Relaxed structures: In0.125Al0.6875Ga0.1875N/In0.25Ga0.75N on GaN(0001)

Each layer is strained to the substrate's lattice, and an alloy is one quasirandom cell.

A superlattice of the two layers (Al15Ga23In10N48), relaxed in r2SCAN:
96
Lattice="6.364 0 0 -3.182 5.5114 0 0 0 31.5709" pbc="T T T"
N 1.69 0.943 0.468
N 3.031 3.631 0.539
N 4.659 0.793 0.561
N 0.107 3.729 0.708
Ga 3.168 1.819 1.244
In -0.012 1.776 1.318
In -1.643 4.585 1.349
Al 1.584 4.582 1.296
N 3.185 1.793 3.248
N 1.576 4.621 3.224
N 0.01 1.83 3.456
N -1.552 4.619 3.466
Al 4.769 0.91 3.911
Al 0.033 3.682 3.933
Ga 3.166 3.662 3.918
Al 1.611 0.933 3.965
N 4.769 0.916 5.803
N 1.613 0.971 5.839
N 0.059 3.664 5.814
N 3.147 3.651 5.85
Al 0.002 1.841 6.398
Al 3.201 1.838 6.424
Ga -1.578 4.592 6.419
Al 1.599 4.605 6.416
N -0.004 1.841 8.293
N 3.207 1.848 8.293
N 1.607 4.608 8.281
N -1.587 4.591 8.365
Al 1.611 0.943 8.85
Al 4.772 0.915 8.891
Al 0.033 3.684 8.87
Al 3.166 3.672 8.895
N 1.691 0.994 10.69
N 0.146 3.749 10.718
N 4.7 0.835 10.779
N 3.061 3.654 10.78
In 0.01 1.848 11.538
Ga 3.189 1.845 11.458
In -1.579 4.601 11.491
Al 1.593 4.599 11.458
N 3.19 1.812 13.441
N 1.566 4.621 13.395
N -1.553 4.622 13.615
N 0.012 1.851 13.679
Al 1.635 0.932 14.134
Al 4.75 0.909 14.088
Al 0.029 3.718 14.135
Ga 3.169 3.675 14.11
N 1.716 0.895 15.985
N 4.671 0.873 15.959
N 0.028 3.805 15.999
N 3.185 3.675 16.073
In 0.006 1.84 16.69
Ga 3.195 1.833 16.733
Ga -1.573 4.626 16.668
Ga 1.603 4.622 16.708
N -1.656 4.664 18.611
N 3.189 1.836 18.721
N 1.68 4.66 18.652
N 0.021 1.758 18.787
Ga 3.208 3.703 19.313
Ga 1.591 0.904 19.4
Ga 4.795 0.926 19.382
In -0.004 3.711 19.464
N 4.87 0.966 21.309
N 3.293 3.737 21.251
N 1.508 0.856 21.377
N -0.08 3.625 21.576
Ga -0.001 1.807 22.126
In 3.187 1.852 22.117
Ga -1.616 4.595 22.128
In 1.645 4.602 22.181
N -0.018 1.813 24.134
N -1.631 4.582 24.114
N 3.166 1.84 24.245
N 1.589 4.58 24.294
Ga 1.577 0.894 24.81
Ga 4.753 0.916 24.846
Ga -0.039 3.667 24.798
Ga 3.182 3.665 24.879
N 1.659 0.854 26.747
N 4.662 0.87 26.763
N 3.168 3.656 26.824
N -0.036 3.763 26.754
Ga 1.57 4.593 27.422
In -0.02 1.819 27.514
Ga 3.161 1.817 27.463
Ga -1.62 4.589 27.459
N 3.167 1.828 29.443
N -1.712 4.63 29.411
N 1.661 4.639 29.367
N -0.036 1.722 29.615
Ga 1.594 0.9 30.129
Ga 3.138 3.665 30.112
Ga 4.722 0.877 30.164
In -0.009 3.708 30.195

A superlattice of the two layers (Al17Ga22In9N48), relaxed in r2SCAN:
96
Lattice="6.364 0 0 -3.182 5.5114 0 0 0 31.5709" pbc="T T T"
N -0.02 1.803 0.691
N -1.585 4.601 0.684
N 3.172 1.778 0.816
N 1.548 4.604 0.85
Al 1.561 0.899 1.328
Al -0.029 3.643 1.308
Al 4.772 0.912 1.373
Ga 3.181 3.661 1.372
N 1.566 0.94 3.225
N 0.006 3.63 3.21
N 4.766 0.912 3.257
N 3.14 3.64 3.297
Al -0.019 1.823 3.849
Al 3.17 1.816 3.835
Al 1.568 4.581 3.819
Ga -1.602 4.576 3.866
N -0.02 1.824 5.742
N 3.176 1.826 5.717
N 1.578 4.583 5.702
N -1.608 4.575 5.811
Al 1.592 0.923 6.305
Al 4.745 0.892 6.319
Al 0.012 3.668 6.319
Al 3.14 3.651 6.331
N 1.677 0.973 8.147
N 4.679 0.816 8.215
N 3.044 3.636 8.232
N 0.126 3.736 8.17
Ga 3.175 1.824 8.915
Al 1.574 4.585 8.912
In -0.013 1.829 8.977
In -1.596 4.584 8.962
N 3.186 1.794 10.908
N 1.553 4.616 10.861
N 0.003 1.839 11.115
N -1.55 4.616 11.098
Al 1.614 0.935 11.604
Al 4.759 0.907 11.569
Al 0.027 3.687 11.609
Ga 3.159 3.663 11.564
N 4.763 0.918 13.472
N 1.623 0.979 13.474
N 3.146 3.649 13.512
N 0.062 3.67 13.494
Al 0.013 1.83 14.042
Al 3.191 1.836 14.113
Ga -1.583 4.614 14.063
Al 1.608 4.611 14.096
N 0.018 1.748 15.916
N 3.188 1.839 16.022
N -1.651 4.658 15.986
N 1.682 4.652 15.966
Ga 4.811 0.933 16.647
Ga 3.204 3.699 16.647
Ga 1.576 0.924 16.681
In 0.01 3.664 16.75
N 4.895 0.994 18.584
N 3.296 3.747 18.577
N 1.508 0.884 18.668
N -0.067 3.638 18.87
Ga 0.01 1.827 19.443
In 3.203 1.856 19.418
Ga -1.604 4.615 19.418
In 1.65 4.631 19.481
N -1.61 4.604 21.416
N -0.002 1.833 21.452
N 3.191 1.859 21.553
N 1.611 4.604 21.601
Ga 1.6 0.915 22.115
Ga -0.017 3.692 22.105
Ga 4.77 0.935 22.174
Ga 3.203 3.686 22.194
N 1.689 0.875 24.051
N 4.686 0.89 24.102
N -0.007 3.791 24.062
N 3.192 3.675 24.155
In 0.019 1.849 24.819
Ga 3.177 1.832 24.805
Ga -1.586 4.617 24.773
Ga 1.59 4.61 24.765
N 1.67 4.645 26.731
N -1.662 4.658 26.719
N 3.174 1.83 26.81
N 0.017 1.753 26.909
Ga 3.197 3.694 27.416
Ga 1.589 0.897 27.515
Ga 4.781 0.914 27.468
In -0.008 3.709 27.58
N 4.863 0.959 29.402
N 3.289 3.727 29.372
N 1.507 0.848 29.493
N -0.084 3.615 29.694
Ga -0.008 1.794 30.238
In 3.187 1.838 30.243
Ga -1.615 4.59 30.255
In 1.638 4.601 30.296
